Relaxed structures from a DFT study of one CO molecule in porous organosilicate glass (SiCOH) with two methyl groups to three Si (modelled as Si27C18O45H54)

They can include metastable forms, forms that only their symmetry keeps from distorting, and reference structures, such as a clean host or a free molecule. Many lattices were held, and may come from another functional. Learned potentials proposed many of the starting structures, and made any amorphous part.

A cell of the film with one added CO (19 C, 54 H, 46 O and 27 Si atoms), relaxed in r2SCAN+rVV10:
146
Lattice="13.2797 -0.2623 0.3669 -0.2554 13.3476 0.0317 0.3638 0.0324 12.6453" pbc="T T T"
Si 6.664 3.292 0.294
O 10.146 1.576 0.414
O 3.373 0.484 0.527
O 8.255 3.4 0.544
O 4.206 6.523 0.61
Si 3.713 8.056 0.711
O 5.022 9.011 0.662
O 6.71 10.999 0.703
O 8.29 8.123 0.823
Si 11.994 4.674 0.974
Si 12.084 12.342 1.027
O 11.64 8.356 1.136
Si 7.445 12.377 1.077
Si 9.541 2.776 1.301
H 1.359 2.524 1.413
O 10.659 3.91 1.498
O 6.601 0.099 1.559
O 5.958 2.644 1.599
H 12.528 1.316 1.713
H 0.636 5.988 1.704
H 2.909 3.282 1.785
O 12.005 10.899 1.752
C 8.386 8.538 1.876
O 0.534 9.333 2.042
Si 3.049 0.87 2.07
C 2.209 2.5 2.101
O 2.909 8.232 2.089
C 12.367 0.359 2.219
Si 12.243 9.383 2.228
O 8.533 12.099 2.238
C 12.999 5.228 2.41
Si 5.973 1.282 2.469
H 11.402 0.417 2.733
O 9.12 2.203 2.746
H 0.01 4.645 2.674
O 1.932 13.044 2.815
O 4.466 0.926 2.892
H 13.156 0.208 2.958
H 12.431 5.937 3.021
Si 1.842 9.08 2.97
H 1.852 2.749 3.106
O 2.525 10.512 3.333
O 11.479 9.134 3.632
O 6.84 1.47 3.82
Si 8.571 11.978 3.868
Si 2.05 11.92 3.99
Si 8.445 1.624 4.102
H 6.923 10.186 4.135
H 6.139 11.767 4.107
H 1.012 7.159 4.253
O 9.863 11.114 4.282
O 9.038 0.142 4.42
C 1.415 8.147 4.496
C 7.01 11.22 4.484
O 0.549 11.718 4.574
H 11.667 -0.014 4.866
H 8.831 8.197 4.889
Si 10.663 9.822 4.858
H 4.247 12.417 4.975
H 2.298 8.008 5.128
H 0.66 8.689 5.076
H 8.332 3.742 5.311
C 3.214 12.419 5.326
C 8.748 2.751 5.513
C 9.543 8.584 5.623
H 6.959 11.221 5.577
H 3.248 0.079 5.656
H 9.821 2.863 5.694
C 12.087 -0.1 5.869
H 12.763 0.748 6.032
H 10.118 7.74 6.015
O 11.707 10.372 5.982
Si 12.715 11.645 6.107
H 3.13 11.727 6.171
H 8.286 2.365 6.426
H 8.981 9.021 6.454
H 11.266 -0.016 6.585
O 0.17 11.838 7.196
H 1.861 1.299 7.372
H 10.261 1.898 7.918
H 11.748 2.852 7.856
H 3.037 3.861 8.029
H 2.954 0.13 8.139
C 1.999 0.653 8.246
H 6.231 0.793 8.285
C 10.999 2.424 8.53
H 4.481 4.762 8.501
Si 0.337 12.828 8.476
H 7.053 2.331 8.608
H 0.366 4.704 8.626
C 3.461 4.505 8.806
H 2.877 5.43 8.832
H 1.169 8.954 8.918
O 12.477 0.037 8.973
C 6.794 1.357 9.036
H 10.483 3.245 9.037
H 2.071 1.286 9.135
H 7.728 0.824 9.246
H 2.399 7.699 9.166
H 2.857 9.408 9.162
C 2.08 8.7 9.472
Si 11.736 1.253 9.742
O 0.561 11.899 9.791
H 6.277 5.956 9.909
C 13.337 4.684 10.014
H 12.27 4.932 9.999
H 0.594 5.846 9.966
H 11.553 7.643 10.102
H 5.028 7.187 10.174
H 5.342 9.767 10.242
O 4.419 2.331 10.324
H 6.385 11.2 10.343
Si 3.459 3.634 10.435
O 10.521 0.627 10.63
Si 5.833 1.573 10.586
O 12.821 1.967 10.724
C 5.82 6.608 10.66
H 7.057 9.594 10.654
O 1.959 3.153 10.828
Si 0.379 3.548 10.811
H 11.614 9.249 10.848
C 6.173 10.223 10.789
H 6.591 7.304 11.002
C 11.346 8.2 11.021
O 2.773 12.456 11.084
O 5.465 0.117 11.215
H 10.27 8.157 11.213
Si 1.278 11.845 11.235
Si 1.791 8.802 11.289
O 6.741 2.419 11.635
O 4.023 4.59 11.621
O 1.325 10.303 11.706
O 0.622 7.776 11.759
Si 5.192 5.622 12.084
O 3.161 8.43 12.066
Si 3.988 12.82 12.091
Si 10.325 0.26 12.189
Si 12.295 7.518 12.44
O 0.492 12.692 12.356
O 8.577 13.009 12.428
Si 5.774 10.438 12.574
O 13.213 3.679 12.689
O 6.436 4.801 12.726
O 11.874 5.973 12.716
O 11.159 12.514 12.682
O 4.519 11.457 12.778

A cell of the film with one added CO (19 C, 54 H, 46 O and 27 Si atoms), relaxed in r2SCAN+rVV10:
146
Lattice="13.2797 -0.2623 0.3669 -0.2554 13.3476 0.0317 0.3638 0.0324 12.6453" pbc="T T T"
Si 6.658 3.294 0.298
O 10.13 1.575 0.417
O 3.374 0.463 0.54
O 8.249 3.412 0.545
O 4.191 6.516 0.61
Si 3.714 8.054 0.711
O 5.033 8.994 0.657
O 6.714 10.99 0.73
C 8.399 6.976 0.894
Si 11.994 4.679 0.967
Si 12.082 12.345 1.023
O 11.652 8.349 1.141
Si 7.441 12.377 1.086
Si 9.536 2.783 1.3
H 1.365 2.518 1.397
O 10.657 3.914 1.484
O 6.592 0.1 1.556
O 5.956 2.647 1.604
H 12.522 1.319 1.711
H 0.625 6.002 1.708
O 12.006 10.9 1.742
H 2.911 3.276 1.779
O 8.496 6.627 1.97
O 0.54 9.344 2.045
Si 3.048 0.866 2.078
C 2.208 2.496 2.093
O 2.916 8.24 2.09
C 12.365 0.361 2.216
Si 12.248 9.387 2.226
O 8.531 12.125 2.252
C 12.99 5.236 2.408
Si 5.971 1.282 2.471
H 11.401 0.415 2.734
O 9.118 2.219 2.749
H 0.002 4.654 2.672
O 1.928 13.049 2.833
O 4.464 0.929 2.901
H 13.156 0.211 2.954
H 12.412 5.94 3.017
Si 1.847 9.086 2.973
H 1.842 2.751 3.093
O 2.53 10.516 3.342
O 11.481 9.147 3.63
O 6.843 1.466 3.819
Si 8.575 12.003 3.88
Si 2.047 11.92 4.003
Si 8.444 1.641 4.106
H 6.911 10.219 4.147
H 6.145 11.807 4.138
H 1.015 7.158 4.245
O 9.863 11.126 4.281
O 9.051 0.165 4.434
C 1.416 8.146 4.494
C 7.014 11.249 4.503
O 0.544 11.708 4.58
H 8.833 8.199 4.847
H 11.677 -0.005 4.868
Si 10.662 9.831 4.854
H 4.239 12.42 4.999
H 2.297 8.005 5.128
H 0.659 8.685 5.073
H 8.312 3.766 5.298
C 3.203 12.42 5.344
C 8.733 2.779 5.511
C 9.531 8.587 5.595
H 6.972 11.242 5.596
H 3.235 0.08 5.673
H 9.804 2.899 5.696
C 12.092 -0.096 5.872
H 12.773 0.747 6.04
H 10.103 7.74 5.988
O 11.696 10.376 5.989
Si 12.711 11.644 6.112
H 3.117 11.728 6.189
H 8.269 2.397 6.425
H 8.954 9.015 6.42
H 11.269 -0.008 6.585
O 0.164 11.837 7.201
H 1.836 1.313 7.376
H 10.256 1.899 7.921
H 11.747 2.845 7.857
H 3.038 3.853 8.03
H 2.943 0.148 8.132
C 1.985 0.663 8.246
H 6.247 0.753 8.309
C 10.997 2.422 8.532
H 4.483 4.749 8.504
Si 0.332 12.828 8.481
H 7.045 2.309 8.605
H 0.364 4.693 8.621
C 3.463 4.495 8.809
H 2.882 5.421 8.835
H 1.181 8.969 8.916
O 12.468 0.03 8.984
C 6.8 1.34 9.05
H 10.485 3.246 9.039
H 2.056 1.293 9.139
H 2.408 7.712 9.163
H 2.869 9.42 9.169
H 7.741 0.824 9.272
C 2.089 8.712 9.472
Si 11.728 1.251 9.747
O 0.568 11.898 9.791
H 6.257 5.95 9.904
C 13.338 4.677 10.009
H 12.273 4.929 9.995
H 0.6 5.838 9.957
H 11.518 7.651 10.109
H 5.007 7.18 10.174
H 5.377 9.784 10.239
O 4.416 2.317 10.324
Si 3.458 3.621 10.436
H 6.436 11.203 10.366
O 10.508 0.629 10.632
Si 5.832 1.564 10.594
O 12.812 1.965 10.732
C 5.801 6.602 10.656
H 7.085 9.586 10.669
O 1.955 3.141 10.826
Si 0.377 3.544 10.81
H 11.649 9.26 10.841
C 6.207 10.225 10.801
H 6.574 7.298 10.996
C 11.351 8.222 11.028
O 2.778 12.444 11.092
O 5.469 0.11 11.229
H 10.279 8.215 11.246
Si 1.28 11.844 11.238
Si 1.793 8.805 11.289
O 6.734 2.422 11.64
O 4.021 4.573 11.626
O 1.315 10.301 11.711
O 0.627 7.771 11.751
Si 5.181 5.616 12.084
O 3.162 8.438 12.068
Si 3.994 12.804 12.101
Si 10.316 0.259 12.19
Si 12.301 7.523 12.436
O 0.491 12.698 12.352
O 8.57 13 12.431
Si 5.791 10.426 12.583
O 13.218 3.684 12.688
O 6.431 4.805 12.729
O 11.873 5.976 12.706
O 11.157 12.519 12.679
O 4.528 11.439 12.78

A cell of the film with one added CO (19 C, 54 H, 46 O and 27 Si atoms), relaxed in r2SCAN+rVV10:
146
Lattice="13.2797 -0.2623 0.3669 -0.2554 13.3476 0.0317 0.3638 0.0324 12.6453" pbc="T T T"
Si 6.652 3.281 0.286
O 10.129 1.565 0.42
O 3.409 0.426 0.534
O 8.245 3.396 0.519
O 4.176 6.499 0.605
O 5.056 8.967 0.631
Si 3.724 8.046 0.703
O 6.718 10.976 0.755
Si 11.988 4.67 0.97
Si 12.091 12.345 1.03
Si 7.439 12.367 1.105
O 11.69 8.343 1.178
H 1.373 2.48 1.334
Si 9.527 2.779 1.29
O 10.644 3.913 1.479
O 6.583 0.091 1.556
O 5.964 2.642 1.605
H 12.521 1.325 1.705
H 2.912 3.25 1.723
H 0.636 5.957 1.711
O 12.02 10.903 1.755
C 2.208 2.473 2.041
Si 3.057 0.847 2.061
O 2.941 8.251 2.088
O 0.571 9.372 2.07
C 12.37 0.369 2.216
Si 12.275 9.396 2.25
O 8.522 12.129 2.279
C 12.995 5.202 2.413
Si 5.971 1.278 2.472
H 11.409 0.421 2.737
O 9.1 2.228 2.741
H -0.001 4.611 2.669
O 1.937 13.033 2.825
O 4.462 0.934 2.9
H 13.167 0.228 2.95
H 1.829 2.742 3.032
H 12.432 5.91 3.03
Si 1.882 9.092 2.985
O 2.576 10.515 3.369
O 11.51 9.163 3.656
O 6.842 1.453 3.823
Si 8.592 12.022 3.907
Si 2.072 11.921 4.009
Si 8.442 1.652 4.106
H 1.038 7.158 4.24
H 6.928 10.243 4.228
H 6.171 11.836 4.23
O 9.89 11.149 4.286
O 9.075 0.19 4.443
C 1.452 8.138 4.498
C 7.046 11.275 4.572
O 0.572 11.691 4.589
H 11.733 0.011 4.852
H 8.863 8.203 4.857
Si 10.679 9.854 4.869
H 4.25 12.483 5.004
H 2.335 7.98 5.125
H 0.705 8.679 5.088
H 8.276 3.779 5.295
C 3.214 12.456 5.348
C 8.716 2.8 5.506
C 9.54 8.618 5.611
H 3.218 0.111 5.672
H 9.786 2.939 5.689
H 7.037 11.277 5.667
C 12.15 -0.071 5.856
H 12.851 0.759 6.004
H 10.108 7.789 6.045
O 11.705 10.401 6.01
Si 12.738 11.655 6.116
H 3.145 11.766 6.196
H 8.263 2.409 6.422
H 8.935 9.064 6.407
H 11.331 0.049 6.568
O 0.181 11.843 7.209
H 1.831 1.323 7.405
H 11.7 2.811 7.839
H 10.222 1.843 7.919
H 3.017 3.83 8.033
O 9.247 11.87 8.091
H 2.935 0.155 8.159
C 1.976 0.669 8.273
H 6.222 0.806 8.266
C 10.958 2.386 8.521
H 4.469 4.719 8.5
Si 0.328 12.828 8.494
H 7.022 2.351 8.605
H 0.353 4.691 8.618
C 3.448 4.472 8.808
H 2.872 5.402 8.832
H 1.18 8.987 8.921
C 9.749 11.25 8.902
O 12.454 0.016 8.986
C 6.777 1.369 9.023
H 10.434 3.209 9.019
H 7.72 0.847 9.223
H 2.044 1.294 9.168
H 2.39 7.713 9.159
H 2.875 9.414 9.174
C 2.086 8.716 9.474
Si 11.706 1.236 9.745
O 0.557 11.894 9.803
H 6.212 5.938 9.884
C 13.323 4.673 10.006
H 12.257 4.924 9.989
H 0.582 5.834 9.958
H 11.5 7.682 10.147
H 4.945 7.147 10.163
H 5.487 9.758 10.215
O 4.395 2.298 10.336
Si 3.437 3.603 10.438
H 6.512 11.198 10.376
O 10.495 0.605 10.637
Si 5.82 1.554 10.579
C 5.755 6.586 10.639
O 12.786 1.962 10.722
H 7.188 9.593 10.691
O 1.933 3.125 10.821
Si 0.357 3.537 10.805
C 6.292 10.212 10.801
H 11.628 9.283 10.895
H 6.517 7.3 10.964
C 11.342 8.24 11.076
O 2.778 12.432 11.084
O 5.474 0.085 11.192
Si 1.279 11.838 11.244
H 10.271 8.228 11.303
Si 1.795 8.804 11.292
O 6.721 2.396 11.637
O 3.993 4.557 11.629
O 1.314 10.297 11.72
O 0.633 7.767 11.754
Si 5.159 5.598 12.077
O 3.167 8.437 12.066
Si 4.009 12.777 12.078
Si 10.315 0.244 12.201
O 0.501 12.7 12.36
O 8.573 12.98 12.447
Si 12.311 7.525 12.463
Si 5.823 10.403 12.572
O 13.2 3.672 12.682
O 6.416 4.786 12.707
O 11.882 5.979 12.72
O 4.546 11.404 12.736
O 11.164 12.512 12.688

A cell of the film with one added CO (19 C, 54 H, 46 O and 27 Si atoms), relaxed in r2SCAN+rVV10:
146
Lattice="13.2797 -0.2623 0.3669 -0.2554 13.3476 0.0317 0.3638 0.0324 12.6453" pbc="T T T"
Si 6.633 3.293 0.317
O 10.108 1.567 0.434
O 3.381 0.463 0.544
O 8.219 3.396 0.593
O 4.19 6.514 0.617
Si 3.718 8.053 0.72
O 5.035 8.997 0.677
O 6.712 10.998 0.757
Si 11.99 4.673 0.944
Si 12.082 12.352 1.003
Si 7.448 12.387 1.086
O 11.688 8.342 1.161
Si 9.53 2.781 1.316
H 1.372 2.5 1.422
O 6.609 0.127 1.544
O 10.644 3.924 1.459
O 5.907 2.653 1.614
H 12.527 1.324 1.7
H 0.638 5.967 1.683
O 11.994 10.906 1.721
H 2.914 3.257 1.827
Si 3.054 0.842 2.088
C 2.211 2.471 2.124
O 2.909 8.234 2.094
O 0.558 9.394 2.06
C 12.368 0.364 2.201
Si 12.262 9.406 2.23
O 8.541 12.151 2.253
C 12.999 5.209 2.384
Si 5.966 1.285 2.474
H 0.006 4.618 2.64
H 11.406 0.419 2.721
O 9.149 2.238 2.783
O 1.937 13.015 2.83
H 13.162 0.209 2.935
O 4.471 0.896 2.912
H 12.434 5.915 3.002
Si 1.855 9.086 2.987
H 1.836 2.709 3.125
O 2.567 10.496 3.385
O 11.492 9.169 3.632
O 6.848 1.481 3.814
Si 8.577 12.018 3.881
Si 2.06 11.904 4.018
Si 8.446 1.652 4.122
H 6.902 10.238 4.117
H 6.146 11.831 4.142
H 0.975 7.157 4.227
O 9.865 11.141 4.283
O 9.049 0.175 4.45
C 1.401 8.13 4.491
C 7.013 11.261 4.492
O 0.554 11.68 4.583
H 8.831 8.214 4.82
H 11.707 -0.007 4.861
Si 10.662 9.844 4.853
H 4.236 12.445 5.027
H 2.28 7.955 5.12
H 0.66 8.678 5.082
H 8.267 3.765 5.326
C 3.197 12.435 5.363
C 8.707 2.786 5.536
C 9.525 8.595 5.576
H 6.974 11.232 5.586
H 3.212 0.097 5.679
H 9.774 2.927 5.73
C 12.124 -0.096 5.865
H 12.815 0.741 6.023
H 10.092 7.746 5.969
O 11.689 10.381 5.997
Si 12.722 11.635 6.114
H 3.111 11.752 6.215
H 8.245 2.391 6.446
H 8.941 9.019 6.398
H 11.302 0.007 6.578
O 0.174 11.823 7.203
H 1.8 1.32 7.393
H 11.805 2.73 7.764
H 10.284 1.834 7.857
H 3.044 3.848 8.037
H 2.925 0.167 8.138
C 1.96 0.667 8.258
H 6.258 0.814 8.293
C 11.033 2.365 8.45
H 4.501 4.725 8.511
Si 0.328 12.807 8.49
H 7.075 2.347 8.649
H 0.412 4.692 8.594
C 3.477 4.487 8.815
H 2.909 5.421 8.837
H 10.546 3.227 8.913
H 1.197 8.988 8.919
O 12.448 -0.027 9.014
C 6.81 1.366 9.059
H 2.025 1.292 9.154
H 2.421 7.726 9.158
H 2.886 9.434 9.175
H 7.742 0.832 9.274
C 2.104 8.725 9.473
Si 11.723 1.235 9.725
O 0.59 11.868 9.789
H 12.296 4.92 9.937
H 0.614 5.838 9.937
H 6.22 5.955 9.893
C 13.362 4.675 9.976
H 11.495 7.684 10.132
H 4.945 7.158 10.174
O 4.415 2.31 10.339
H 5.396 9.765 10.265
Si 3.455 3.614 10.443
H 6.433 11.201 10.383
O 10.489 0.665 10.626
Si 5.836 1.565 10.602
C 5.76 6.602 10.648
O 12.813 1.964 10.691
H 7.108 9.596 10.694
O 1.951 3.132 10.819
Si 0.374 3.541 10.781
C 6.22 10.222 10.823
C 9.712 4.855 10.898
O 8.99 5.731 10.932
H 11.696 9.286 10.861
H 6.521 7.317 10.969
C 11.365 8.259 11.054
O 2.789 12.443 11.093
O 5.478 0.105 11.23
Si 1.293 11.837 11.24
H 10.297 8.293 11.288
Si 1.809 8.807 11.29
O 4.007 4.566 11.639
O 6.734 2.418 11.655
O 0.643 7.77 11.744
O 1.331 10.298 11.727
Si 5.168 5.614 12.087
O 3.177 8.436 12.069
Si 4.002 12.804 12.104
Si 10.309 0.268 12.179
O 0.498 12.699 12.342
Si 12.32 7.532 12.445
O 8.573 12.985 12.417
Si 5.796 10.427 12.603
O 11.166 12.536 12.649
O 13.199 3.677 12.654
O 6.423 4.805 12.725
O 11.883 5.986 12.696
O 4.531 11.441 12.79

A cell of the film with one added CO (19 C, 54 H, 46 O and 27 Si atoms), relaxed in r2SCAN+rVV10:
146
Lattice="13.2797 -0.2623 0.3669 -0.2554 13.3476 0.0317 0.3638 0.0324 12.6453" pbc="T T T"
Si 6.65 3.301 0.285
O 10.113 1.571 0.407
O 3.381 0.476 0.499
O 8.244 3.418 0.518
O 4.199 6.515 0.601
Si 3.717 8.054 0.7
O 5.029 9.004 0.652
O 6.697 11.014 0.73
Si 11.998 4.658 0.945
Si 12.065 12.337 0.975
O 11.683 8.319 1.142
Si 7.43 12.405 1.06
Si 9.525 2.787 1.282
H 1.345 2.504 1.36
O 6.588 0.143 1.517
O 10.653 3.91 1.467
O 5.958 2.693 1.618
H 12.513 1.306 1.682
H 0.648 5.955 1.679
O 11.977 10.887 1.684
H 2.88 3.278 1.756
Si 3.044 0.866 2.038
O 0.55 9.389 2.037
C 2.185 2.487 2.06
O 2.907 8.239 2.073
C 12.354 0.343 2.179
Si 12.252 9.392 2.205
O 8.524 12.166 2.226
C 13.007 5.201 2.382
Si 5.964 1.308 2.454
H 0.01 4.616 2.646
H 11.393 0.395 2.701
O 9.096 2.239 2.734
O 1.938 13.034 2.784
H 13.149 0.184 2.911
O 4.456 0.946 2.867
H 12.442 5.914 2.993
Si 1.851 9.096 2.961
H 1.812 2.729 3.06
O 2.557 10.513 3.343
O 11.483 9.163 3.61
O 6.831 1.462 3.809
Si 8.576 12.027 3.852
Si 2.059 11.926 3.974
Si 8.432 1.654 4.093
H 6.906 10.245 4.109
H 6.149 11.837 4.132
H 0.99 7.171 4.218
O 9.867 11.148 4.241
O 9.055 0.184 4.42
C 1.407 8.15 4.474
C 7.019 11.27 4.478
O 0.553 11.711 4.545
H 11.702 0.023 4.843
H 8.824 8.229 4.835
Si 10.661 9.856 4.826
H 4.237 12.482 4.972
H 2.286 7.99 5.106
H 0.659 8.696 5.059
H 8.274 3.775 5.288
C 3.201 12.458 5.315
C 8.71 2.794 5.499
H 3.207 0.114 5.64
C 9.524 8.623 5.578
H 6.988 11.247 5.572
H 9.78 2.929 5.682
C 12.124 -0.073 5.844
H 12.817 0.761 6.004
H 10.092 7.78 5.983
O 11.694 10.402 5.959
Si 12.724 11.657 6.079
H 3.129 11.768 6.163
H 8.253 2.404 6.414
H 8.948 9.063 6.397
H 11.306 0.026 6.562
O 0.178 11.837 7.167
H 1.805 1.325 7.385
H 11.822 2.708 7.735
H 10.267 1.878 7.87
H 3.023 3.837 8.013
H 2.926 0.161 8.118
C 1.964 0.664 8.245
H 6.27 0.833 8.268
C 11.053 2.382 8.442
H 4.482 4.719 8.468
Si 0.328 12.806 8.464
H 7.075 2.371 8.643
H 0.348 4.693 8.6
C 3.46 4.482 8.782
H 2.89 5.415 8.802
H 10.611 3.272 8.898
H 1.196 8.973 8.896
O 12.449 -0.024 8.99
C 6.816 1.384 9.04
H 2.034 1.281 9.146
H 2.417 7.709 9.139
H 2.886 9.415 9.152
H 7.751 0.855 9.254
C 2.102 8.71 9.452
Si 11.729 1.235 9.71
H 6.138 5.985 9.831
O 0.579 11.856 9.757
H 0.604 5.83 9.94
C 13.333 4.675 9.992
H 12.27 4.936 9.991
H 11.509 7.674 10.107
C 8.65 4.76 10.177
H 4.939 7.238 10.202
H 5.394 9.782 10.232
O 4.419 2.322 10.317
Si 3.453 3.621 10.416
H 6.441 11.209 10.363
O 9.516 5.412 10.517
O 10.486 0.669 10.602
Si 5.833 1.563 10.579
C 5.745 6.63 10.624
O 12.816 1.954 10.686
H 7.102 9.598 10.672
O 1.952 3.135 10.802
Si 0.372 3.532 10.782
C 6.217 10.23 10.798
H 6.551 7.302 10.934
H 11.654 9.27 10.867
C 11.354 8.23 11.037
O 2.771 12.441 11.064
O 5.462 0.094 11.177
Si 1.279 11.827 11.21
H 10.283 8.224 11.262
Si 1.803 8.797 11.268
O 4 4.584 11.605
O 6.718 2.382 11.665
O 0.639 7.76 11.724
O 1.326 10.289 11.699
O 3.172 8.429 12.049
Si 5.166 5.624 12.056
Si 3.99 12.805 12.065
Si 10.3 0.271 12.156
O 0.477 12.687 12.309
Si 12.316 7.507 12.427
O 8.557 13.004 12.393
Si 5.785 10.436 12.576
O 11.146 12.528 12.625
O 13.204 3.651 12.662
O 6.431 4.807 12.666
O 11.895 5.96 12.684
O 4.517 11.444 12.758

A cell of the film with one added CO (19 C, 54 H, 46 O and 27 Si atoms), relaxed in r2SCAN+rVV10:
146
Lattice="13.2797 -0.2623 0.3669 -0.2554 13.3476 0.0317 0.3638 0.0324 12.6453" pbc="T T T"
Si 6.67 3.29 0.29
O 10.142 1.559 0.421
O 3.386 0.481 0.522
O 8.262 3.396 0.537
O 4.207 6.514 0.616
O 5.018 9.001 0.647
Si 3.712 8.047 0.715
O 6.708 10.988 0.727
Si 12.003 4.662 0.981
Si 12.095 12.336 1.034
Si 7.441 12.37 1.088
O 11.66 8.343 1.162
Si 9.544 2.768 1.3
H 1.359 2.512 1.397
O 6.596 0.102 1.548
O 10.668 3.894 1.498
O 5.967 2.65 1.6
H 12.529 1.312 1.717
H 0.643 5.972 1.717
H 2.9 3.277 1.788
O 12.029 10.893 1.76
Si 3.053 0.865 2.063
C 2.202 2.489 2.093
O 2.925 8.229 2.102
O 0.549 9.328 2.066
C 12.373 0.355 2.224
Si 12.259 9.379 2.245
O 8.522 12.114 2.262
C 13.008 5.209 2.42
Si 5.975 1.284 2.464
H 11.409 0.408 2.74
O 9.117 2.206 2.748
H 0.02 4.624 2.681
O 1.942 13.034 2.807
O 4.467 0.933 2.889
H 13.165 0.209 2.962
H 12.438 5.915 3.034
Si 1.86 9.076 2.988
H 1.833 2.731 3.095
O 2.542 10.509 3.351
O 11.489 9.145 3.648
O 6.842 1.459 3.818
Si 8.573 11.996 3.89
Si 2.057 11.921 3.992
Si 8.443 1.632 4.107
H 6.903 10.216 4.167
H 6.146 11.809 4.165
H 1.022 7.16 4.275
O 9.863 11.121 4.289
O 9.051 0.159 4.44
C 1.44 8.142 4.516
C 7.015 11.246 4.523
O 0.553 11.717 4.569
H 11.686 0.007 4.872
H 8.851 8.191 4.899
Si 10.673 9.836 4.871
H 4.243 12.454 4.987
H 2.328 7.99 5.138
H 0.698 8.692 5.106
H 8.303 3.761 5.287
C 3.207 12.437 5.332
C 8.726 2.777 5.509
C 9.553 8.595 5.635
H 6.98 11.239 5.617
H 3.223 0.094 5.661
H 9.797 2.899 5.7
C 12.109 -0.081 5.873
H 12.791 0.762 6.033
H 10.134 7.761 6.04
O 11.709 10.393 5.996
Si 12.728 11.659 6.109
H 3.131 11.745 6.178
H 8.255 2.401 6.422
H 8.979 9.033 6.457
H 11.291 0.008 6.592
O 0.19 11.85 7.194
H 1.869 1.314 7.394
H 11.718 2.846 7.867
H 10.224 1.901 7.956
H 3.033 3.867 8.032
H 2.963 0.14 8.151
C 2.008 0.66 8.262
H 6.233 0.806 8.275
C 8.322 5.208 8.264
O 9.29 5.789 8.378
H 4.494 4.74 8.497
Si 0.348 12.832 8.482
H 7.039 2.351 8.604
C 10.983 2.416 8.553
H 0.366 4.696 8.627
C 3.472 4.504 8.808
H 2.904 5.438 8.835
H 1.195 8.981 8.912
O 12.483 0.034 8.974
C 6.793 1.371 9.026
H 10.487 3.236 9.082
H 7.733 0.846 9.23
H 2.079 1.286 9.157
H 2.407 7.711 9.163
H 2.885 9.414 9.179
C 2.096 8.713 9.474
Si 11.736 1.241 9.751
O 0.567 11.897 9.793
H 6.199 5.944 9.878
C 13.333 4.677 10.014
H 12.266 4.923 9.994
H 0.587 5.842 9.966
H 11.443 7.629 10.147
H 4.995 7.204 10.199
H 5.372 9.783 10.235
O 4.419 2.327 10.327
Si 3.461 3.63 10.435
H 6.421 11.21 10.357
O 10.527 0.604 10.64
Si 5.837 1.572 10.581
O 12.819 1.961 10.731
C 5.792 6.605 10.651
H 7.083 9.598 10.661
O 1.959 3.148 10.821
Si 0.379 3.543 10.812
C 6.2 10.23 10.794
H 11.554 9.24 10.88
H 6.592 7.282 10.964
C 11.286 8.194 11.071
O 2.778 12.454 11.082
O 5.472 0.112 11.204
Si 1.284 11.845 11.238
H 10.219 8.163 11.313
Si 1.786 8.802 11.288
O 6.745 2.413 11.634
O 4.02 4.582 11.627
O 0.602 7.782 11.73
O 1.329 10.303 11.713
Si 5.188 5.617 12.085
O 3.142 8.411 12.08
Si 3.998 12.816 12.084
Si 10.328 0.241 12.199
O 0.498 12.695 12.356
O 8.581 12.985 12.436
Si 12.285 7.514 12.455
Si 5.783 10.432 12.577
O 13.223 3.672 12.692
O 6.442 4.799 12.713
O 11.882 5.964 12.73
O 11.164 12.499 12.696
O 4.526 11.452 12.77
